Relaxed surfaces of EuIr2As2 (P4/nmm)

Miller indices refer to the conventional cell with roughly a = 4.3 Å, c = 10.1 Å. A slab's termination, or an adsorbate's site, needn't be the most stable one. Unless it was free, the lattice is the bulk crystal's, which may come from another functional.

A (001) slab (4 As, 2 Eu and 4 Ir atoms, net moment 0.4 μB), relaxed in RPBE with the first 6 atoms held:
10
Lattice="4.3263 0 0 0 4.3263 0 0 0 24.4155" pbc="T T F"
Eu 3.245 3.245 6.643
Ir 1.082 1.082 7.765
As 3.245 1.082 8.952
As 1.082 3.245 8.952
Ir 3.245 3.245 10.18
Eu 1.082 1.082 11.425
As 3.245 3.245 12.656
Ir 3.245 1.082 14.016
Ir 1.082 3.245 14.016
As 1.082 1.082 15.314

A (001) slab with C added as an adsorbate (8 As, 1 C, 4 Eu and 8 Ir atoms), relaxed in RPBE with the first 12 atoms held:
21
Lattice="4.3263 4.3263 0 -4.3263 4.3263 0 0 0 24.4155" pbc="T T F"
As 1.082 1.082 6.611
As 1.082 5.408 6.611
Ir -1.082 1.082 7.909
Ir -3.245 3.245 7.909
Ir 1.082 3.245 7.909
Ir -1.082 5.408 7.909
As -1.082 3.245 9.27
As 3.245 3.245 9.27
Eu 1.082 1.082 10.491
Eu 1.082 5.408 10.491
Ir -1.082 3.245 11.736
Ir 3.245 3.245 11.736
As -1.046 1.082 12.972
As 1.082 3.209 12.972
As -3.245 3.281 12.972
As -1.117 5.408 12.972
Ir 1.082 5.408 14.115
Ir 1.082 1.082 14.475
Eu -1.082 3.245 15.4
Eu 3.245 3.245 15.4
C 1.082 1.082 16.272

A (001) slab with CH3 added as an adsorbate (8 As, 1 C, 4 Eu, 3 H and 8 Ir atoms, net moment 0.1 μB), relaxed in RPBE with the first 12 atoms held:
24
Lattice="4.3263 4.3263 0 -4.3263 4.3263 0 0 0 24.4155" pbc="T T F"
As 1.082 1.082 6.611
As 1.082 5.408 6.611
Ir -1.082 1.082 7.909
Ir -3.245 3.245 7.909
Ir 1.082 3.245 7.909
Ir -1.082 5.408 7.909
As -1.082 3.245 9.27
As 3.245 3.245 9.27
Eu 1.082 1.082 10.491
Eu 1.082 5.408 10.491
Ir -1.082 3.245 11.736
Ir 3.245 3.245 11.736
As 1.082 3.28 12.97
As -1.072 5.408 12.975
As 3.181 5.408 12.958
As 1.082 7.536 12.97
Ir 1.054 1.082 14.124
Ir 1.097 5.408 14.35
Eu -1.054 3.265 15.246
Eu -1.054 7.551 15.246
C 0.512 5.408 16.528
H -0.594 5.408 16.755
H 0.883 4.541 17.118
H 0.883 6.275 17.118
